Relaxed surfaces of Sc2Ni2In (I41/amd)

Miller indices refer to the conventional cell with roughly a = 3.5 Å, c = 27.8 Å. A slab's termination, or an adsorbate's site, needn't be the most stable one. Unless it was free, the lattice is the bulk crystal's, which may come from another functional.

A (001) slab (2 In, 4 Ni and 4 Sc atoms), relaxed in RPBE with the first 6 atoms held:
10
Lattice="3.6008 0 0 0 3.6008 0 0 0 27.1085" pbc="T T F"
In 0 0 6.228
Sc 1.8 1.8 8.186
Ni 0 0 8.986
Ni 0 1.8 10.544
Sc 1.8 0 11.308
In 0 1.8 13.301
Sc 1.8 0 15.294
Ni 0 1.8 16.081
Ni 1.8 1.8 17.659
Sc 0 0 18.345

A (001) slab with N added as an adsorbate (4 In, 1 N, 8 Ni and 8 Sc atoms), relaxed in RPBE with the first 12 atoms held:
21
Lattice="3.6008 3.6008 0 -3.6008 3.6008 0 0 0 27.1085" pbc="T T F"
In 0 0 6.228
In 0 3.601 6.228
Sc -1.8 1.8 8.186
Sc 1.8 1.8 8.186
Ni 0 0 8.986
Ni 0 3.601 8.986
Ni 0 1.8 10.544
Ni 0 5.401 10.544
Sc -1.8 3.601 11.308
Sc 1.8 3.601 11.308
In 0 1.8 13.301
In 0 5.401 13.301
Sc -1.8 3.601 15.243
Sc 1.8 3.601 15.35
Ni 0 1.8 16.045
Ni 0 5.401 16.045
Ni -1.8 2.026 17.666
Ni -1.8 5.176 17.666
Sc 0.169 3.601 18.328
Sc 3.431 3.601 18.328
N -1.8 3.601 18.83

A (001) slab with N added as an adsorbate (4 In, 1 N, 8 Ni and 8 Sc atoms), relaxed in RPBE with the first 12 atoms held:
21
Lattice="3.6008 3.6008 0 -3.6008 3.6008 0 0 0 27.1085" pbc="T T F"
In 0 0 6.228
In 0 3.601 6.228
Sc -1.8 1.8 8.186
Sc 1.8 1.8 8.186
Ni 0 0 8.986
Ni 0 3.601 8.986
Ni 0 1.8 10.544
Ni 0 5.401 10.544
Sc -1.8 3.601 11.308
Sc 1.8 3.601 11.308
In 0 1.8 13.301
In 0 5.401 13.301
Sc -1.788 3.541 15.328
Sc 1.813 3.66 15.328
Ni -0.057 5.401 15.977
Ni 0.133 1.8 16.097
Ni 1.716 5.401 17.474
Ni -1.609 5.401 17.646
Sc 0.076 0.181 18.564
Sc 0.076 3.42 18.564
N -1.013 1.8 19.129

A (001) slab with N added as an adsorbate (4 In, 1 N, 8 Ni and 8 Sc atoms), relaxed in RPBE with the first 12 atoms held:
21
Lattice="3.6008 3.6008 0 -3.6008 3.6008 0 0 0 27.1085" pbc="T T F"
In 0 0 6.228
In 0 3.601 6.228
Sc -1.8 1.8 8.186
Sc 1.8 1.8 8.186
Ni 0 0 8.986
Ni 0 3.601 8.986
Ni 0 1.8 10.544
Ni 0 5.401 10.544
Sc -1.8 3.601 11.308
Sc 1.8 3.601 11.308
In 0 1.8 13.301
In 0 5.401 13.301
Sc -1.8 3.601 15.262
Sc 1.8 3.601 15.262
Ni 0 1.8 16.041
Ni 0 5.401 16.044
Ni -1.741 5.401 17.62
Ni 1.741 5.401 17.62
N 0 1.8 17.979
Sc 0 3.752 18.479
Sc 0 7.051 18.479
